Relaxed structures from a DFT study of an adlayer of CH3 on Si-terminated ZrSi2(021) (axes c < a < b)

They can include metastable forms and reference structures, such as a clean host or a free molecule. Learned potentials proposed many of the starting structures, and made any amorphous part.

A slab (C11H33Si36Zr18), relaxed in rev-vdW-DF2 with the first 30 atoms held:
98
Lattice="9.9472 0 0 -3.7619 9.2084 0 0 0 25" pbc="T T F"
Si 2.498 0.55 6
Si 4.559 3.619 6
Si 6.621 6.689 6
Si 7.399 1.712 6.352
Si -0.487 4.781 6.352
Si 1.575 7.851 6.352
Zr 9.669 0.187 7.045
Zr 1.783 3.256 7.045
Zr 3.845 6.326 7.045
Zr 4.782 1.242 7.301
Zr 6.844 4.311 7.301
Zr -1.041 7.381 7.301
Si -0.833 2.787 7.994
Si 1.229 5.856 7.994
Si 3.291 8.926 7.994
Si 2.007 0.879 8.345
Si 4.068 3.949 8.345
Si 6.13 7.018 8.345
Si 5.917 2.707 9.291
Si -1.969 5.777 9.291
Si 0.093 8.846 9.291
Si 8.756 0.8 9.642
Si 0.871 3.869 9.642
Si 2.932 6.939 9.642
Zr 3.141 2.345 10.335
Zr 5.202 5.414 10.335
Zr -2.683 8.484 10.335
Zr 6.14 0.33 10.591
Zr 8.202 3.4 10.591
Zr 0.316 6.469 10.591
Si 2.551 4.96 11.249
Si 4.636 8.031 11.242
Si 0.512 1.886 11.255
Si 5.435 3.013 11.605
Si -2.425 6.069 11.607
Si -0.355 9.155 11.609
Si 7.288 1.793 12.534
Si -0.681 4.905 12.732
Si 1.393 7.97 12.746
Si 2.217 2.934 13.012
Si 4.329 6.036 13.021
Si -3.561 9.056 13.034
Zr 4.526 1.421 13.532
Zr -1.281 7.541 13.466
Zr 6.608 4.446 13.55
Zr 3.733 8.682 13.719
Zr -0.421 2.458 13.766
Zr 1.693 5.545 13.777
Si 3.965 4.034 14.356
Si 1.921 0.908 14.501
Si 6.068 7.054 14.466
Si 6.735 1.981 15.04
H 0.604 3.424 15.415
H 9.273 1.156 15.629
C 8.196 0.915 15.802
Si 7.858 4.134 15.833
H 0.145 5.11 15.814
H 4.431 8.996 15.768
H 4.387 1.144 15.877
C -0.135 4.048 16.003
C 3.188 4.71 16.006
H 2.519 5.622 15.953
C 5.344 1.524 16.317
C 5.882 7.22 16.392
C 1.849 1.027 16.453
H 2.645 3.949 16.582
H 4.027 5.08 16.615
H 6.253 8.192 16.745
H 2.412 1.915 16.779
H 4.847 7.099 16.751
H 2.343 0.15 16.897
H 5.704 0.696 16.948
H 0.842 1.099 16.89
H 8.051 1.106 16.879
H 5.053 2.376 16.949
H 6.495 6.434 16.857
H 0.561 7.816 16.945
H 0.148 3.81 17.043
C 7.435 3.895 17.698
H 0.665 6.201 17.681
H -0.839 7.14 17.822
C 0.261 7.216 17.821
H 6.353 3.977 17.877
H 7.79 2.941 18.124
H 7.928 4.703 18.266
H 3.122 8.71 18.532
H 4.206 1.125 19.004
H 3.241 7.039 19.121
C 2.799 8.025 19.333
Si 0.92 7.914 19.442
H 2.848 0.352 19.849
C 3.947 0.402 19.792
H 3.236 8.391 20.276
H 0.87 5.725 20.646
H 4.315 0.802 20.75
C 0.45 6.727 20.825
H -0.643 6.621 20.903
H 0.822 7.075 21.801
